Relaxed structures: Fm-3m Pt(100) on C2/c MgGeO3(110)

8 cells of Pt(100) on 2 of MgGeO3(110), with [03-1] along [1-10]; the film is strained by +4.8% and +2.4% in the plane and −6.2% along its normal. The learned potential PET-MAD placed the film on the substrate, for up to three pairs of terminations. DFT then relaxed up to 6 Å on each side of the interface, with the rest of the substrate held and the rest of the film rigid, and the same atoms of each slab alone.

The interface (Ge24Mg24O72Pt48), relaxed in r2SCAN+rVV10:
168
Lattice="-0.8669 6.4606 0 -10.2907 0 0 0 0 43.2" pbc="T T F"
O -6.721 6.324 6.507
O -1.575 6.324 6.507
O -7.309 3.426 7.138
O -2.164 3.426 7.138
Mg -6.556 1.532 7.166
Mg -1.411 1.532 7.166
Ge -6.634 4.982 7.53
Ge -1.489 4.982 7.53
O -8.276 1.024 7.867
O -3.131 1.024 7.867
O -10.055 4.701 8.116
O -4.91 4.701 8.116
Mg -8.936 2.863 8.295
Mg -3.791 2.863 8.295
O -5.538 1.97 8.801
O -0.392 1.97 8.801
Ge -9.213 6.108 8.892
Ge -4.068 6.108 8.892
O -7.523 5.46 9.092
O -2.378 5.46 9.092
O -7.995 2.823 10.108
O -2.849 2.823 10.108
Ge -6.302 2.24 10.304
Ge -1.157 2.24 10.304
O -9.927 6.398 10.426
O -4.782 6.398 10.426
O -10.58 3.661 10.983
O -5.435 3.661 10.983
Mg -6.479 5.563 11.049
Mg -1.334 5.563 11.049
O -6.404 0.991 11.502
O -1.259 0.991 11.502
Ge -8.893 3.405 11.554
Ge -3.748 3.405 11.554
O -8.14 4.865 11.964
O -2.995 4.865 11.964
Mg -8.165 0.201 12.261
Mg -3.02 0.201 12.261
O -8.985 2.096 12.688
O -3.839 2.096 12.688
O -10.786 5.879 13.014
O -5.641 5.879 13.014
Mg -5.593 1.313 13.441
Mg -0.447 1.313 13.441
O -6.485 3.11 13.737
O -1.339 3.11 13.737
O -7.346 0.516 14.178
O -2.201 0.516 14.178
Ge -10.88 4.582 14.173
Ge -5.735 4.582 14.173
Mg -8.165 2.398 14.591
Mg -3.02 2.398 14.591
O -9.178 4.308 14.729
O -4.033 4.308 14.729
O -9.846 1.504 15.251
O -4.701 1.504 15.251
Ge -8.307 5.743 15.405
Ge -3.162 5.743 15.405
O -6.605 5.173 15.645
O -1.46 5.173 15.645
O -7.153 2.424 16.506
O -2.007 2.424 16.506
Ge -5.451 1.853 16.746
Ge -0.305 1.853 16.746
O -9.057 6.092 16.9
O -3.912 6.092 16.9
O -9.726 3.288 17.422
O -4.58 3.288 17.422
Mg -10.738 5.199 17.561
Mg -5.593 5.199 17.561
O -5.545 0.62 17.973
O -0.4 0.62 17.973
Ge -8.024 3.015 17.978
Ge -2.878 3.015 17.978
O -7.274 4.487 18.414
O -2.128 4.487 18.414
Mg -8.165 6.283 18.711
Mg -3.02 6.283 18.711
O -8.118 1.718 19.137
O -2.972 1.718 19.137
O -9.919 5.5 19.464
O -4.774 5.5 19.464
Mg -9.871 0.935 19.89
Mg -4.726 0.935 19.89
O -5.629 2.726 20.156
O -0.48 2.729 20.16
Ge -10.015 4.191 20.599
Ge -4.877 4.189 20.594
O -6.489 0.136 20.662
O -1.342 0.135 20.658
Mg -7.296 2.027 21.058
Mg -2.151 2.026 21.057
O -8.333 3.942 21.207
O -3.189 3.934 21.188
O -8.986 1.172 21.705
O -3.839 1.172 21.709
Ge -7.452 5.367 21.885
Ge -2.305 5.352 21.865
O -10.902 4.763 22.061
O -5.759 4.767 22.051
O -6.299 2.067 22.981
O -1.144 2.074 22.987
Ge -9.732 1.467 23.215
Ge -4.595 1.47 23.216
O -3.028 5.628 23.395
O -8.185 5.662 23.408
O -3.747 2.908 23.949
Mg -9.91 4.784 23.897
Mg -4.785 4.803 23.875
O -8.886 2.891 23.964
O -9.777 0.146 24.306
O -4.66 0.15 24.302
Ge -7.168 2.661 24.471
Ge -2.037 2.656 24.467
O -6.385 4.132 24.846
O -1.224 4.099 24.913
Mg -2.02 5.986 25.108
Mg -7.188 5.989 25.178
O -1.96 1.285 25.515
O -7.068 1.361 25.621
Pt -2.757 1.344 27.437
Pt -8.971 0.323 27.519
Pt -6.432 2.213 27.474
Pt -4.121 3.764 27.541
Pt -8.136 4.553 27.517
Pt -10.403 2.942 27.57
Pt -5.788 6.057 27.616
Pt -1.838 5.281 27.657
Pt -0.596 0.893 29.343
Pt -8.484 2.429 29.334
Pt -6.908 0.088 29.352
Pt -4.508 1.662 29.365
Pt -2.174 3.238 29.397
Pt -6.151 4.018 29.369
Pt -10.096 4.885 29.412
Pt -3.791 5.74 29.408
Pt -8.877 0.429 31.207
Pt -2.55 1.255 31.232
Pt -6.525 2.049 31.207
Pt -10.464 2.871 31.205
Pt -4.166 3.676 31.217
Pt -8.111 4.477 31.211
Pt -1.805 5.298 31.213
Pt -5.789 6.081 31.196
Pt -6.891 0.041 33.04
Pt -0.568 0.849 33.04
Pt -4.535 1.656 33.04
Pt -8.502 2.464 33.04
Pt -2.179 3.272 33.04
Pt -6.146 4.079 33.04
Pt -10.114 4.887 33.04
Pt -3.79 5.694 33.04
Pt -8.872 0.445 34.885
Pt -2.549 1.252 34.885
Pt -6.516 2.06 34.885
Pt -10.484 2.868 34.885
Pt -4.16 3.675 34.885
Pt -8.128 4.483 34.885
Pt -1.804 5.29 34.885
Pt -5.772 6.098 34.885
Pt -6.889 0.042 36.681
Pt -0.565 0.849 36.681
Pt -4.533 1.657 36.681
Pt -8.5 2.465 36.681
Pt -2.177 3.272 36.681
Pt -6.144 4.08 36.681
Pt -10.111 4.887 36.681
Pt -3.788 5.695 36.681

The strained slab of Fm-3m Pt(100) alone (Pt48), relaxed in r2SCAN+rVV10:
48
Lattice="-0.8669 6.4606 0 -10.2907 0 0 0 0 22.4" pbc="T T F"
Pt -8.873 0.444 6.661
Pt -2.55 1.252 6.661
Pt -6.517 2.059 6.661
Pt -10.485 2.867 6.661
Pt -4.161 3.674 6.661
Pt -8.129 4.482 6.661
Pt -1.805 5.29 6.661
Pt -5.773 6.097 6.661
Pt -6.89 0.04 8.459
Pt -0.566 0.848 8.459
Pt -4.534 1.655 8.459
Pt -8.501 2.463 8.459
Pt -2.178 3.271 8.459
Pt -6.145 4.078 8.459
Pt -10.113 4.886 8.459
Pt -3.789 5.693 8.459
Pt -8.874 0.444 10.288
Pt -2.551 1.251 10.288
Pt -6.518 2.059 10.288
Pt -10.485 2.866 10.288
Pt -4.162 3.674 10.288
Pt -8.129 4.482 10.288
Pt -1.806 5.289 10.288
Pt -5.773 6.097 10.288
Pt -6.89 0.04 12.124
Pt -0.567 0.848 12.124
Pt -4.534 1.655 12.124
Pt -8.502 2.463 12.124
Pt -2.179 3.27 12.124
Pt -6.146 4.078 12.124
Pt -10.113 4.885 12.124
Pt -3.79 5.693 12.124
Pt -8.872 0.444 13.97
Pt -2.549 1.251 13.97
Pt -6.516 2.059 13.97
Pt -10.483 2.866 13.97
Pt -4.16 3.674 13.97
Pt -8.127 4.481 13.97
Pt -1.804 5.289 13.97
Pt -5.771 6.096 13.97
Pt -6.888 0.041 15.766
Pt -0.565 0.848 15.766
Pt -4.532 1.656 15.766
Pt -8.5 2.463 15.766
Pt -2.176 3.271 15.766
Pt -6.144 4.079 15.766
Pt -10.111 4.886 15.766
Pt -3.788 5.694 15.766
